Relaxed point defects in BiSb3Te6 (R3m)

Each is one defect in a periodic cell, named by the atoms that it adds and removes. Nearby atoms may have rearranged, and its site needn't be the most stable one. Unless it was free, the lattice is the bulk crystal's, which may come from another functional.

W in place of one Sb atom (Bi7Sb20Te42W, charge +3), loosely relaxed in r2SCAN+rVV10:
70
Lattice="-8.6208 -7.4658 0 2.1552 -11.1987 0 0 -2.4886 20.7558" pbc="T T T"
Te -6.485 -13.709 1.739
Te -2.174 -13.671 1.748
Te -2.182 -6.224 1.735
Te -0.002 -9.954 1.76
Te -4.342 -9.943 1.752
Te -6.494 -6.236 1.757
Te -0.014 -2.475 1.762
Te -4.314 -12.429 4.745
Te -2.199 -8.678 4.72
Te 0.012 -5.011 4.702
Te -4.278 -4.921 4.678
Te 0.245 -12.311 4.936
Te -6.433 -16.464 4.954
Te -6.694 -8.595 4.955
Sb -4.24 -14.927 6.398
Sb -6.522 -11.254 6.425
Sb -2.19 -11.163 6.437
Sb -0.019 -7.473 6.409
Sb -4.287 -7.405 6.392
Sb -2.133 -3.73 6.372
W -6.442 -18.673 6.522
Te -4.519 -17.524 8.2
Te 0.198 -10.05 8.197
Te -0.006 -2.257 8.199
Te -2.142 -6.255 8.33
Te -6.468 -13.702 8.359
Te -2.144 -13.701 8.354
Te -4.305 -9.957 8.356
Sb -4.305 -12.463 10.304
Sb -6.471 -16.218 10.393
Sb -2.125 -16.139 10.384
Sb -0.009 -12.433 10.36
Sb -6.5 -8.708 10.366
Sb -2.219 -8.739 10.363
Sb 0.077 -5.052 10.369
Te -4.36 -14.934 12.041
Te -6.468 -11.179 12.03
Te -2.163 -11.231 12.041
Te -4.337 -7.468 12.038
Te -0.011 -7.464 12.038
Te -2.17 -3.734 12.001
Te -6.496 -18.682 12.093
Te -4.298 -17.426 14.968
Te -6.455 -13.683 14.964
Te -2.139 -13.698 14.956
Te -4.28 -9.952 14.969
Te 0.02 -9.947 14.984
Te -2.143 -6.227 14.954
Te 0.031 -2.496 14.976
Sb -4.305 -12.437 16.649
Sb -6.464 -16.166 16.671
Sb -2.15 -16.168 16.652
Sb 0.002 -12.444 16.662
Sb -6.457 -8.707 16.664
Sb -2.149 -8.7 16.674
Sb 0.011 -4.977 16.653
Te -6.474 -18.66 18.613
Te -4.303 -14.93 18.631
Te -0.008 -14.93 18.622
Te -6.465 -11.203 18.611
Te -2.163 -11.202 18.608
Te -4.298 -7.463 18.626
Te 0.004 -7.461 18.626
Bi -4.313 -17.434 20.732
Bi -6.473 -13.701 20.735
Bi -2.164 -13.688 20.73
Bi -4.328 -9.962 20.715
Bi -0.008 -9.971 20.717
Bi -2.166 -6.225 20.735
Bi -0.013 -2.502 20.718

W in place of one Sb atom (Bi7Sb20Te42W, charge +1, atomic moments summing to 1.7 μB), relaxed in r2SCAN+rVV10:
70
Lattice="-8.6208 -7.4658 0 2.1552 -11.1987 0 0 -2.4886 20.7558" pbc="T T T"
Te -6.49 -13.705 1.728
Te -2.169 -13.683 1.734
Te -4.342 -9.954 1.749
Te -0.013 -9.961 1.746
Te -6.49 -6.226 1.734
Te -2.174 -6.231 1.731
Te -0.015 -2.479 1.745
Te -4.294 -12.463 4.72
Te -2.169 -8.714 4.705
Te -4.278 -4.958 4.696
Te 0.02 -4.988 4.706
Te -6.66 -8.581 4.929
Te -6.436 -16.431 4.965
Te 0.228 -12.33 4.959
Sb -4.267 -14.931 6.402
Sb -6.479 -11.189 6.393
Sb -2.159 -11.182 6.407
Sb -0.001 -7.466 6.404
Sb -4.301 -7.443 6.386
Sb -2.132 -3.737 6.392
W -6.457 -18.663 6.57
Te -4.491 -17.534 8.229
Te 0.159 -10.047 8.237
Te -0.005 -2.295 8.22
Te -6.474 -13.696 8.375
Te -2.161 -13.685 8.373
Te -4.317 -9.946 8.368
Te -2.145 -6.224 8.37
Sb -6.453 -16.196 10.328
Sb -4.316 -12.448 10.311
Sb -0.01 -12.423 10.334
Sb -2.209 -8.72 10.334
Sb 0.038 -5.023 10.341
Sb -2.123 -16.133 10.364
Sb -6.497 -8.711 10.351
Te -4.338 -14.924 12.027
Te -6.492 -11.178 12.04
Te -2.17 -11.207 12.024
Te -4.327 -7.478 12.024
Te -0.02 -7.455 11.995
Te -2.199 -3.738 12.018
Te -6.511 -18.666 12.059
Te -4.295 -17.429 14.97
Te -6.456 -13.689 14.97
Te -2.141 -13.689 14.972
Te -4.282 -9.958 14.972
Te 0.018 -9.957 14.987
Te -2.139 -6.232 14.969
Te 0.021 -2.497 14.982
Sb -6.459 -16.171 16.673
Sb -2.148 -16.171 16.662
Sb -4.31 -12.441 16.659
Sb 0.003 -12.443 16.669
Sb -6.451 -8.708 16.665
Sb -2.145 -8.71 16.674
Sb 0.004 -4.975 16.661
Te -6.463 -18.662 18.628
Te -4.312 -14.931 18.636
Te -0.013 -14.931 18.634
Te -6.473 -11.201 18.63
Te -2.167 -11.204 18.625
Te -4.309 -7.464 18.639
Te 0 -7.472 18.638
Bi -4.309 -17.438 20.728
Bi -6.47 -13.703 20.738
Bi -2.163 -13.697 20.734
Bi -4.321 -9.967 20.721
Bi -0.003 -9.978 20.718
Bi -2.155 -6.231 20.732
Bi -0.007 -2.506 20.719

W in place of one Sb atom (Bi7Sb20Te42W, charge -1, atomic moments summing to 1.9 μB), loosely relaxed in r2SCAN+rVV10:
70
Lattice="-8.6208 -7.4658 0 2.1552 -11.1987 0 0 -2.4886 20.7558" pbc="T T T"
Te -6.482 -13.706 1.748
Te -2.174 -6.224 1.737
Te -2.156 -13.677 1.751
Te -0.013 -9.966 1.757
Te -4.347 -9.95 1.764
Te -6.493 -6.224 1.759
Te -0.012 -2.487 1.758
Te -4.313 -12.447 4.718
Te -2.178 -8.711 4.725
Te 0.019 -4.997 4.725
Te -4.286 -4.94 4.709
Te -6.454 -16.437 4.916
Te 0.22 -12.326 4.918
Te -6.675 -8.589 4.918
Sb -4.313 -14.948 6.403
Sb -6.495 -11.194 6.41
Sb -2.186 -11.205 6.415
Sb -0.002 -7.466 6.399
Sb -4.31 -7.434 6.386
Sb -2.158 -3.69 6.405
W -6.465 -18.665 6.569
Te -4.469 -17.519 8.247
Te 0.131 -10.048 8.261
Te 0.013 -2.306 8.256
Te -6.477 -13.69 8.374
Te -2.164 -13.692 8.369
Te -4.319 -9.944 8.389
Te -2.147 -6.228 8.38
Sb -6.422 -16.199 10.296
Sb -4.325 -12.446 10.317
Sb -0.009 -12.433 10.316
Sb -6.46 -8.726 10.308
Sb -2.174 -8.696 10.314
Sb 0.014 -5.048 10.327
Sb -4.255 -4.957 10.362
Te -6.51 -18.657 12.022
Te -4.339 -14.955 12.008
Te -6.498 -11.193 12.014
Te -2.161 -11.197 11.993
Te -4.306 -7.466 12.012
Te 0.004 -7.45 11.982
Te -2.197 -3.748 12.022
Te -4.289 -17.43 14.974
Te -6.446 -13.687 14.982
Te -2.147 -13.691 14.979
Te -4.282 -9.96 14.974
Te 0.021 -9.953 14.989
Te -2.132 -6.229 14.974
Te 0.014 -2.49 14.979
Sb -6.458 -16.175 16.674
Sb -2.148 -16.173 16.663
Sb -4.308 -12.433 16.661
Sb 0.001 -12.442 16.667
Sb -6.453 -8.706 16.66
Sb -2.144 -8.71 16.673
Sb 0.006 -4.975 16.657
Te -6.465 -18.665 18.634
Te -4.312 -14.936 18.638
Te -0.011 -14.929 18.638
Te -6.474 -11.2 18.639
Te -2.164 -11.187 18.641
Te -4.314 -7.465 18.64
Te -0.003 -7.469 18.641
Bi -4.303 -17.434 20.735
Bi -6.462 -13.703 20.733
Bi -2.158 -13.694 20.731
Bi -4.322 -9.966 20.723
Bi 0.001 -9.978 20.724
Bi -2.142 -6.229 20.723
Bi 0.002 -2.505 20.725

W in place of one Sb atom (Bi7Sb20Te42W, atomic moments summing to 2.4 μB), loosely relaxed in r2SCAN+rVV10:
70
Lattice="-8.6208 -7.4658 0 2.1552 -11.1987 0 0 -2.4886 20.7558" pbc="T T T"
Te -6.475 -13.685 1.747
Te -6.485 -6.225 1.744
Te -2.162 -13.687 1.752
Te -4.328 -9.951 1.755
Te -0.018 -9.955 1.753
Te -2.176 -6.216 1.753
Te -0.014 -2.488 1.751
Te -6.442 -16.178 4.717
Te -4.276 -12.435 4.732
Te 0.02 -12.432 4.734
Te -2.158 -8.707 4.73
Te -4.306 -4.978 4.74
Te 0.027 -4.99 4.728
Te -6.462 -8.725 4.756
Sb -6.493 -18.644 6.436
Sb -4.302 -14.948 6.432
Sb -2.201 -11.23 6.381
Sb -6.494 -11.142 6.412
Sb -4.272 -7.471 6.425
Sb 0.005 -7.456 6.433
Sb -2.153 -3.731 6.438
Te -2.154 -13.684 8.38
Te -4.32 -9.94 8.37
Te -2.15 -6.223 8.374
Te 0.005 -2.485 8.377
Te -4.456 -17.326 8.505
Te -6.475 -13.867 8.508
Te 0.153 -9.864 8.513
W -6.48 -16.177 10.196
Sb -4.313 -12.461 10.346
Sb -4.297 -4.976 10.346
Sb -0.004 -12.437 10.353
Sb -6.469 -8.713 10.359
Sb -2.165 -8.736 10.361
Sb 0.017 -4.98 10.352
Te -6.48 -18.429 11.84
Te -4.514 -15.026 11.828
Te 0.178 -7.569 11.849
Te -6.486 -11.183 12.048
Te -4.305 -7.457 12.045
Te -2.161 -3.726 12.05
Te -2.168 -11.225 12.051
Te -4.299 -17.419 14.973
Te -6.447 -13.697 14.974
Te -2.145 -13.7 14.982
Te -4.288 -9.955 14.99
Te 0.03 -9.955 14.974
Te -2.118 -6.232 14.966
Te 0.022 -2.471 14.984
Sb -6.459 -16.172 16.668
Sb -2.148 -16.181 16.659
Sb -4.308 -12.445 16.666
Sb 0.001 -12.436 16.667
Sb -6.458 -8.703 16.674
Sb -2.135 -8.709 16.669
Sb 0.007 -4.97 16.657
Te -4.31 -14.93 18.645
Te -0.007 -14.924 18.639
Te -6.469 -11.192 18.643
Te -2.162 -11.193 18.646
Te -4.306 -7.464 18.647
Te 0.001 -7.46 18.647
Te -6.465 -18.656 18.651
Bi -4.304 -17.432 20.728
Bi -6.465 -13.698 20.731
Bi -2.16 -13.703 20.727
Bi -4.314 -9.965 20.722
Bi -0.003 -9.97 20.73
Bi -2.151 -6.237 20.727
Bi -0.005 -2.504 20.718

W in place of one Sb atom (Bi7Sb20Te42W, charge +2, atomic moments summing to 0.9 μB), relaxed in r2SCAN+rVV10:
70
Lattice="-8.6208 -7.4658 0 2.1552 -11.1987 0 0 -2.4886 20.7558" pbc="T T T"
Te -6.494 -13.7 1.719
Te -2.174 -13.673 1.732
Te -0.005 -9.953 1.733
Te -4.338 -9.947 1.741
Te -6.495 -6.23 1.739
Te -2.176 -6.223 1.725
Te -0.016 -2.474 1.738
Te -4.318 -12.453 4.73
Te -2.177 -8.703 4.708
Te 0.015 -4.995 4.715
Te -4.28 -4.946 4.687
Te -6.687 -8.588 4.938
Te -6.436 -16.449 4.981
Te 0.236 -12.331 4.962
Sb -4.242 -14.938 6.406
Sb -6.492 -11.227 6.419
Sb -2.171 -11.182 6.402
Sb -0.036 -7.469 6.415
Sb -4.311 -7.444 6.391
Sb -2.136 -3.735 6.38
W -6.448 -18.661 6.546
Te -4.495 -17.523 8.215
Te 0.18 -10.05 8.198
Te -0.003 -2.262 8.204
Te -6.464 -13.691 8.359
Te -2.146 -13.693 8.362
Te -4.313 -9.943 8.373
Te -2.134 -6.25 8.355
Sb -4.312 -12.45 10.307
Sb -2.217 -8.721 10.348
Sb 0.064 -5.038 10.34
Sb -6.46 -16.212 10.358
Sb -2.128 -16.129 10.369
Sb -0.004 -12.416 10.353
Sb -6.485 -8.707 10.359
Te -4.345 -14.935 12.032
Te -6.464 -11.182 12.038
Te -2.158 -11.223 12.033
Te -4.321 -7.461 12.04
Te -0.015 -7.448 12.015
Te -2.177 -3.719 11.996
Te -6.511 -18.66 12.083
Te -4.297 -17.426 14.963
Te -6.454 -13.681 14.959
Te -2.136 -13.693 14.955
Te -4.277 -9.952 14.967
Te 0.015 -9.946 14.982
Te -2.14 -6.223 14.953
Te 0.028 -2.486 14.971
Sb -2.149 -16.167 16.649
Sb -4.307 -12.44 16.647
Sb 0.007 -4.969 16.647
Sb -6.462 -16.165 16.667
Sb 0.002 -12.44 16.659
Sb -6.453 -8.703 16.661
Sb -2.148 -8.699 16.668
Te -6.466 -18.656 18.613
Te -4.309 -14.929 18.63
Te -0.009 -14.925 18.621
Te -6.463 -11.201 18.611
Te -2.166 -11.197 18.611
Te -4.308 -7.457 18.63
Te 0.002 -7.456 18.625
Bi -4.313 -17.433 20.73
Bi -6.471 -13.698 20.731
Bi -2.166 -13.691 20.725
Bi -4.325 -9.96 20.715
Bi -0.008 -9.969 20.707
Bi -2.16 -6.224 20.727
Bi -0.009 -2.503 20.711

W in place of one Sb atom (Bi7Sb20Te42W, charge +3), relaxed in HSE06:
70
Lattice="-8.6208 -7.4658 0 2.1552 -11.1987 0 0 -2.4886 20.7558" pbc="T T T"
Te -6.49 -13.696 1.673
Te -2.19 -13.679 1.687
Te -4.332 -9.953 1.687
Te -0.009 -9.952 1.694
Te -6.492 -6.233 1.693
Te -2.183 -6.225 1.688
Te -0.019 -2.48 1.695
Te -4.273 -4.918 4.739
Te -4.314 -12.439 4.828
Te -2.2 -8.662 4.791
Te 0.01 -5.01 4.771
Te -6.431 -16.48 5.035
Te 0.26 -12.311 5.021
Te -6.702 -8.588 5.033
Sb -4.228 -14.938 6.423
Sb -0.025 -7.475 6.446
Sb -4.285 -7.393 6.425
Sb -2.13 -3.721 6.394
Sb -6.536 -11.256 6.451
Sb -2.188 -11.154 6.464
W -6.428 -18.67 6.561
Te -4.541 -17.527 8.199
Te 0.212 -10.06 8.184
Te -0.012 -2.234 8.19
Te -2.153 -13.697 8.345
Te -2.144 -6.26 8.319
Te -6.467 -13.695 8.355
Te -4.295 -9.959 8.352
Sb -4.303 -12.465 10.273
Sb -0.011 -12.429 10.34
Sb -6.504 -8.708 10.345
Sb -2.228 -8.743 10.334
Sb 0.093 -5.062 10.343
Sb -6.476 -16.221 10.368
Sb -2.127 -16.133 10.358
Te -2.185 -3.735 11.935
Te -6.498 -18.682 12.041
Te -4.373 -14.945 11.974
Te -6.472 -11.168 11.969
Te -2.158 -11.234 11.977
Te -4.341 -7.474 11.973
Te -0.007 -7.455 11.984
Te -4.291 -17.43 15.027
Te -6.448 -13.683 15.027
Te -2.134 -13.693 15.022
Te -4.28 -9.959 15.029
Te 0.027 -9.949 15.035
Te -2.142 -6.227 15.015
Te 0.035 -2.489 15.035
Sb -6.463 -16.17 16.692
Sb -2.15 -16.166 16.677
Sb -4.302 -12.439 16.678
Sb 0.006 -12.441 16.688
Sb -6.454 -8.709 16.689
Sb -2.148 -8.701 16.691
Sb 0.012 -4.975 16.673
Te -6.471 -18.658 18.609
Te -4.305 -14.93 18.625
Te -0.004 -14.926 18.615
Te -6.468 -11.203 18.606
Te -2.16 -11.197 18.602
Te -4.298 -7.464 18.619
Te 0.001 -7.46 18.615
Bi -4.316 -17.434 20.706
Bi -6.471 -13.7 20.707
Bi -2.162 -13.697 20.701
Bi -4.324 -9.966 20.693
Bi -0.007 -9.971 20.693
Bi -2.17 -6.232 20.71
Bi -0.013 -2.505 20.697

W in place of one Sb atom (Bi7Sb20Te42W, charge +2, atomic moments summing to 1 μB), relaxed in HSE06:
70
Lattice="-8.6208 -7.4658 0 2.1552 -11.1987 0 0 -2.4886 20.7558" pbc="T T T"
Te -6.494 -13.695 1.683
Te -2.179 -13.681 1.692
Te -4.331 -9.953 1.696
Te -0.009 -9.952 1.695
Te -6.494 -6.229 1.7
Te -2.176 -6.222 1.692
Te -0.021 -2.479 1.695
Te -4.284 -4.944 4.739
Te -4.322 -12.464 4.792
Te -2.177 -8.697 4.769
Te 0.012 -4.994 4.777
Te -6.438 -16.457 5.032
Te 0.231 -12.339 5.01
Te -6.69 -8.593 4.992
Sb -4.235 -14.952 6.423
Sb -6.511 -11.234 6.431
Sb -2.17 -11.178 6.417
Sb -0.049 -7.475 6.449
Sb -4.322 -7.439 6.413
Sb -2.139 -3.727 6.399
W -6.447 -18.656 6.573
Te -4.503 -17.529 8.219
Te 0.177 -10.053 8.191
Te -0.011 -2.25 8.194
Te -2.155 -13.693 8.349
Te -2.131 -6.259 8.346
Te -6.466 -13.691 8.354
Te -4.313 -9.938 8.372
Sb -6.468 -16.216 10.333
Sb -2.132 -16.119 10.341
Sb -4.314 -12.452 10.27
Sb -0.012 -12.414 10.331
Sb -6.494 -8.713 10.334
Sb -2.235 -8.728 10.31
Sb 0.082 -5.057 10.309
Te -2.192 -3.72 11.921
Te -6.528 -18.663 12.025
Te -4.352 -14.94 11.962
Te -6.467 -11.181 11.973
Te -2.162 -11.229 11.963
Te -4.328 -7.468 11.962
Te -0.01 -7.44 11.953
Te -4.286 -17.426 15.036
Te -6.447 -13.683 15.037
Te -2.13 -13.694 15.038
Te -4.275 -9.958 15.042
Te -2.133 -6.225 15.032
Te 0.031 -2.487 15.043
Te 0.021 -9.949 15.051
Sb -6.46 -16.169 16.7
Sb -2.144 -16.168 16.688
Sb -4.305 -12.441 16.691
Sb 0.007 -12.44 16.695
Sb -6.45 -8.704 16.695
Sb -2.146 -8.704 16.701
Sb 0.011 -4.971 16.683
Te -6.464 -18.656 18.617
Te -4.307 -14.931 18.632
Te -0.003 -14.925 18.624
Te -6.463 -11.198 18.618
Te -2.161 -11.195 18.618
Te -4.308 -7.462 18.632
Te 0.005 -7.458 18.627
Bi -4.314 -17.437 20.712
Bi -6.469 -13.701 20.711
Bi -2.162 -13.699 20.707
Bi -4.32 -9.964 20.699
Bi -0.005 -9.972 20.693
Bi -2.16 -6.232 20.707
Bi -0.008 -2.506 20.7

W in place of one Sb atom (Bi7Sb20Te42W, charge +1, atomic moments summing to 1.8 μB), relaxed in HSE06:
70
Lattice="-8.6208 -7.4658 0 2.1552 -11.1987 0 0 -2.4886 20.7558" pbc="T T T"
Te -6.495 -13.697 1.675
Te -2.179 -13.69 1.682
Te -4.335 -9.958 1.685
Te -0.018 -9.959 1.686
Te -6.492 -6.223 1.679
Te -2.176 -6.23 1.682
Te -0.02 -2.482 1.686
Te -4.291 -12.47 4.794
Te -2.168 -8.715 4.775
Te -4.287 -4.962 4.762
Te 0.026 -4.987 4.778
Te -6.435 -16.441 5.008
Te 0.239 -12.332 5.021
Te -6.661 -8.573 4.986
Sb -4.268 -14.94 6.433
Sb -6.48 -11.174 6.415
Sb -2.15 -11.181 6.432
Sb 0.005 -7.47 6.432
Sb -4.307 -7.44 6.416
Sb -2.135 -3.739 6.415
W -6.454 -18.656 6.621
Te -4.493 -17.537 8.248
Te 0.157 -10.05 8.247
Te -0.01 -2.286 8.221
Te -6.472 -13.696 8.37
Te -2.16 -13.682 8.372
Te -4.316 -9.942 8.366
Te -2.144 -6.223 8.374
Sb -6.455 -16.19 10.301
Sb -2.116 -16.122 10.335
Sb -4.312 -12.452 10.281
Sb -0.012 -12.417 10.313
Sb -6.499 -8.714 10.335
Sb -2.219 -8.719 10.313
Sb 0.045 -5.037 10.318
Te -4.328 -7.473 11.947
Te -0.021 -7.453 11.931
Te -2.203 -3.743 11.945
Te -6.519 -18.663 11.994
Te -4.347 -14.925 11.955
Te -6.494 -11.172 11.971
Te -2.163 -11.206 11.955
Te -4.289 -17.428 15.037
Te -6.452 -13.69 15.039
Te -2.137 -13.692 15.039
Te -4.284 -9.965 15.039
Te 0.022 -9.959 15.045
Te -2.136 -6.229 15.04
Te 0.025 -2.497 15.044
Sb -6.459 -16.172 16.694
Sb -2.147 -16.171 16.688
Sb -4.308 -12.444 16.685
Sb 0.005 -12.443 16.691
Sb -6.451 -8.708 16.688
Sb -2.144 -8.712 16.693
Sb 0.007 -4.975 16.686
Te -6.466 -18.66 18.619
Te -4.313 -14.929 18.626
Te -0.011 -14.932 18.626
Te -6.473 -11.197 18.622
Te -2.165 -11.202 18.617
Te -4.31 -7.464 18.629
Te -0.002 -7.472 18.627
Bi -4.313 -17.439 20.7
Bi -6.47 -13.704 20.709
Bi -2.16 -13.704 20.706
Bi -4.32 -9.967 20.696
Bi -0.005 -9.978 20.693
Bi -2.157 -6.237 20.706
Bi -0.006 -2.507 20.694

W in place of one Sb atom (Bi7Sb20Te42W, atomic moments summing to 2.5 μB), relaxed in HSE06:
70
Lattice="-8.6208 -7.4658 0 2.1552 -11.1987 0 0 -2.4886 20.7558" pbc="T T T"
Te -6.486 -13.693 1.689
Te -2.175 -13.686 1.692
Te -4.333 -9.954 1.703
Te -0.02 -9.956 1.698
Te -6.488 -6.221 1.699
Te -2.171 -6.224 1.694
Te -0.02 -2.489 1.699
Te -4.295 -12.445 4.792
Te -2.154 -8.709 4.79
Te -4.293 -4.956 4.786
Te 0.02 -4.976 4.792
Te -6.448 -16.412 5.014
Te 0.208 -12.343 5.02
Te -6.649 -8.586 5.004
Sb -4.311 -14.946 6.435
Sb -6.482 -11.172 6.436
Sb -2.152 -11.198 6.449
Sb 0.007 -7.459 6.439
Sb -4.31 -7.444 6.438
Sb -2.156 -3.698 6.451
W -6.458 -18.66 6.639
Te -4.477 -17.514 8.262
Te 0.154 -10.048 8.273
Te 0.01 -2.289 8.271
Te -6.469 -13.684 8.398
Te -2.158 -13.68 8.397
Te -4.317 -9.948 8.407
Te -2.148 -6.233 8.406
Sb -6.433 -16.197 10.303
Sb -4.313 -12.442 10.307
Sb -0.015 -12.417 10.308
Sb -6.479 -8.722 10.305
Sb -2.202 -8.69 10.323
Sb 0.03 -5.043 10.325
Sb -4.259 -4.939 10.369
Te -6.495 -18.656 11.987
Te -4.333 -14.937 11.977
Te -6.503 -11.18 11.976
Te -2.164 -11.19 11.968
Te -4.301 -7.467 11.975
Te -0.005 -7.437 11.955
Te -2.199 -3.734 11.977
Te -4.284 -17.426 15.046
Te -2.139 -13.69 15.05
Te -4.283 -9.966 15.046
Te -2.131 -6.226 15.046
Te -6.447 -13.687 15.051
Te 0.022 -9.956 15.051
Te 0.022 -2.491 15.051
Sb -6.457 -16.174 16.703
Sb -2.146 -16.171 16.7
Sb -4.306 -12.439 16.698
Sb 0.005 -12.442 16.698
Sb -6.449 -8.707 16.696
Sb -2.142 -8.711 16.701
Sb 0.005 -4.976 16.696
Te -6.465 -18.663 18.631
Te -4.313 -14.935 18.635
Te -0.009 -14.923 18.638
Te -6.47 -11.194 18.636
Te -2.162 -11.192 18.633
Te -4.31 -7.463 18.636
Te -0.001 -7.467 18.635
Bi -4.309 -17.438 20.707
Bi -6.466 -13.702 20.716
Bi -2.158 -13.701 20.71
Bi -4.318 -9.969 20.707
Bi 0.001 -9.976 20.699
Bi -2.154 -6.237 20.708
Bi -0.001 -2.506 20.707
